Relaxed point defects in Sc2W3O12 (Pbcn)

Each is one defect in a periodic cell, named by the atoms that it adds and removes. Nearby atoms may have rearranged, and its site needn't be the most stable one. Unless it was free, the lattice is the bulk crystal's, which may come from another functional.

N in place of one O atom (NO47Sc8W12, charge +1), loosely relaxed in r2SCAN:
68
Lattice="0 9.6215 0 0 0 9.7174 13.3645 0 0" pbc="T T T"
O 9.916 7.918 0.006
O 10.082 3.062 0.074
Sc 5.139 7.224 0.326
Sc 1.499 2.408 0.357
O 12.874 3.022 0.7
O 7.112 7.852 0.747
O 8.558 0.719 0.941
O 11.402 5.51 0.856
W 11.323 3.754 1.133
W 8.684 8.575 1.124
O 7.442 3.536 1.272
O 12.575 8.142 1.277
O 1.141 0.67 1.47
O 5.44 5.619 1.656
O 4.492 8.353 1.989
O 1.826 3.388 2.215
W 0.03 9.265 2.378
W 6.629 4.574 2.465
O 9.127 8.189 2.807
O 10.951 3.399 2.85
O 12.145 0.686 3.139
O 7.856 5.602 3.249
O 0.983 8.42 3.613
O 5.785 3.585 3.677
W 4.874 8.694 3.689
O 4.765 0.827 3.946
W 1.712 3.952 3.898
O 1.889 5.702 3.993
O 6.499 8.084 4.063
Sc 11.62 2.166 4.391
N 13.316 3.55 4.464
Sc 8.365 7.191 4.497
O 3.702 7.885 4.774
O 3.002 3.173 4.863
O 10.305 6.279 4.942
O 9.762 1.983 5.175
Sc 4.954 2.465 5.231
Sc 1.804 7.403 5.243
O 12.412 4.027 5.491
O 13.036 6.872 5.486
O 6.914 1.605 5.644
O 8.721 8.906 5.642
W 11.727 5.79 5.859
O 12.469 1.136 5.99
W 8.529 1.009 6.054
O 7.563 6.089 6.076
O 5.475 4.068 6.476
O 1.352 8.959 6.527
O 2.202 6.115 6.836
O 4.296 1.378 6.896
W 0.002 0.252 7.254
W 6.721 5.062 7.269
O 11.356 5.927 7.577
O 8.785 1.192 7.798
O 7.891 3.969 8.047
O 12.258 8.737 8.058
O 0.678 1.383 8.434
O 5.934 6.077 8.494
W 4.659 1.02 8.602
W 1.957 5.8 8.58
O 4.801 8.882 8.82
O 1.906 4.048 8.876
O 6.201 1.774 9.045
O 0.398 6.489 9.052
Sc 8.167 2.377 9.425
Sc 11.788 7.144 9.352
O 3.239 6.541 9.559
O 3.381 1.681 9.655

N in place of one O atom (NO47Sc8W12, charge +3), loosely relaxed in r2SCAN:
68
Lattice="0 9.6215 0 0 0 9.7174 13.3645 0 0" pbc="T T T"
O 3.392 1.703 0.063
Sc 1.49 2.556 0.137
Sc 5.139 7.269 0.169
O 10.042 8.072 0.179
O 7.164 7.756 0.44
O 9.966 3.243 0.489
O 12.898 3.155 0.53
O 11.558 5.69 0.891
O 12.857 8.776 1.015
O 8.399 0.683 1.097
W 8.609 8.531 1.128
W 11.446 3.942 1.202
O 2.509 3.956 1.546
O 7.074 3.346 1.611
O 5.39 5.637 1.575
O 4.732 8.396 1.904
O 1.242 1.412 2.068
W 0.052 0.015 2.447
W 6.178 4.477 2.614
O 8.808 7.981 2.811
O 11.462 3.613 2.964
O 12.05 0.784 3.269
W 2.743 3.9 3.261
O 0.836 8.495 3.541
O 4.693 3.655 3.591
O 7.318 5.352 3.62
N 1.281 2.528 3.677
W 4.846 8.665 3.655
O 4.756 0.812 3.981
O 2.135 5.348 3.974
O 6.366 8.006 4.279
O 2.331 2.234 4.373
O 3.502 7.822 4.457
Sc 11.606 2.371 4.62
Sc 8.279 7.122 4.624
O 10.201 6.409 4.929
Sc 1.623 7.293 5.121
O 9.837 1.738 5.286
Sc 5.187 2.218 5.393
O 13.07 6.564 5.399
O 6.999 1.479 5.728
O 11.703 4.056 5.771
W 11.542 5.826 5.946
O 8.694 8.763 5.887
O 12.794 1.404 5.989
W 8.604 0.871 6.247
O 5.677 4.002 6.234
O 7.735 6.035 6.3
O 1.313 8.87 6.395
O 2.348 6.254 6.758
O 4.194 1.531 6.963
W 0.101 0.277 7.196
W 6.735 4.988 7.314
O 11.264 6.222 7.657
O 12.186 8.882 7.869
O 8.809 1.197 7.978
O 7.779 3.931 8.293
O 5.727 5.989 8.368
O 0.892 1.157 8.532
W 1.98 5.877 8.458
O 1.851 4.092 8.588
W 4.617 1.072 8.662
O 4.713 8.927 8.754
O 0.446 6.629 8.919
O 6.183 1.757 9.092
Sc 11.877 7.349 9.326
O 3.235 6.508 9.546
Sc 8.158 2.37 9.651

N in place of one O atom (NO47Sc8W12, atomic moments summing to 0.7 μB), relaxed in r2SCAN:
68
Lattice="0 9.6215 0 0 0 9.7174 13.3645 0 0" pbc="T T T"
O 9.898 7.977 0.128
O 10.15 3.064 0.249
Sc 1.588 2.417 0.301
Sc 5.094 7.194 0.329
O 13.011 3.167 0.75
O 7.068 7.838 0.762
O 8.46 0.752 0.947
O 11.447 5.597 0.907
O 7.406 3.577 1.185
W 11.434 3.845 1.204
O 12.606 8.366 1.217
W 8.609 8.615 1.176
O 1.185 0.864 1.652
O 5.395 5.618 1.708
O 2.283 3.615 1.874
O 4.433 8.348 1.947
W 6.635 4.572 2.438
W 13.33 9.448 2.427
O 11.163 3.588 2.946
O 8.988 8.282 2.883
O 12.053 0.854 3.124
O 7.876 5.595 3.193
W 1.855 3.889 3.584
O 5.877 3.535 3.673
O 0.753 8.509 3.712
W 4.762 8.604 3.679
O 1.629 5.648 3.861
O 4.811 0.729 3.994
O 0.43 2.976 4.125
O 6.338 7.899 4.101
Sc 11.784 2.395 4.546
Sc 8.285 7.18 4.522
N 3.263 3.276 4.604
O 3.487 7.84 4.659
O 10.145 6.414 5.001
O 9.88 1.763 5.067
Sc 5.122 2.381 5.234
Sc 1.563 7.239 5.157
O 7.056 1.64 5.667
O 12.95 6.64 5.659
O 11.648 4.047 5.813
O 8.627 8.832 5.757
O 12.599 1.166 6.003
W 8.644 0.962 6.069
W 11.44 5.801 6.055
O 7.469 6.044 6.071
O 5.513 3.956 6.576
O 1.298 8.806 6.569
O 4.315 1.314 6.849
O 2.24 6.087 6.772
W 0.03 0.208 7.273
W 6.735 5.011 7.316
O 8.975 1.241 7.797
O 11.047 6.11 7.763
O 7.997 3.985 8.044
O 12.172 8.798 8.052
O 0.77 1.278 8.483
W 1.93 5.787 8.497
W 4.739 0.997 8.552
O 5.953 6.009 8.561
O 1.894 4.026 8.739
O 4.869 8.861 8.797
O 6.301 1.756 8.917
O 0.355 6.476 8.948
Sc 8.267 2.401 9.402
Sc 11.78 7.233 9.381
O 3.212 6.522 9.495
O 3.486 1.671 9.622

N in place of one O atom (NO47Sc8W12, charge +2, atomic moments summing to 0.7 μB), loosely relaxed in r2SCAN:
68
Lattice="0 9.6215 0 0 0 9.7174 13.3645 0 0" pbc="T T T"
O 9.858 7.75 0.047
Sc 1.519 2.228 0.064
Sc 5.144 7.197 0.286
O 10.225 3.005 0.405
O 8.589 0.653 0.823
O 13.102 3.012 0.755
O 11.628 5.494 0.753
O 7.053 7.827 0.771
W 8.644 8.527 1.112
W 11.572 3.788 1.242
O 7.454 3.485 1.294
O 12.449 8.309 1.268
O 1.178 0.682 1.382
O 5.378 5.523 1.521
O 4.447 8.247 2.023
W 13.299 9.44 2.325
W 6.569 4.54 2.415
O 9.03 8.243 2.824
O 12.177 1.005 3.021
O 11.391 3.707 3.021
N 1.738 4.604 3.06
O 7.732 5.626 3.21
O 5.701 3.564 3.635
O 2.101 5.739 3.606
O 0.733 8.528 3.643
W 4.761 8.634 3.729
O 4.68 0.773 3.98
O 6.359 8.022 4.178
Sc 8.321 7.189 4.491
Sc 11.636 2.348 4.573
O 10.336 6.501 4.772
O 3.494 7.856 4.762
O 9.759 1.714 4.901
O 0.271 3.099 5.046
W 1.617 4.22 4.977
Sc 1.579 7.358 5.015
O 13.264 5.872 5.148
Sc 5.106 2.411 5.241
O 3.057 3.266 5.17
O 6.965 1.56 5.593
W 11.533 5.686 5.785
O 8.641 8.808 5.778
O 12.332 0.857 5.908
O 11.195 3.958 5.881
W 8.579 0.948 6.008
O 7.692 6.01 6.074
O 2.083 5.622 6.436
O 5.634 3.984 6.529
O 1.036 8.498 6.581
O 4.384 1.354 6.911
W 13.285 0.142 7.208
W 6.84 5.048 7.305
O 11.413 6.337 7.429
O 8.943 1.343 7.701
O 0.86 1.394 8.092
O 8.029 4.052 8.177
W 1.936 5.756 8.323
O 12.163 8.991 8.318
O 6.004 6.129 8.44
W 4.776 1.071 8.622
O 0.456 6.564 8.806
O 1.877 4.106 8.928
O 4.853 8.944 8.901
O 6.342 1.799 8.998
O 3.278 6.572 9.099
Sc 11.754 7.188 9.33
Sc 8.321 2.404 9.44
O 3.49 1.801 9.652
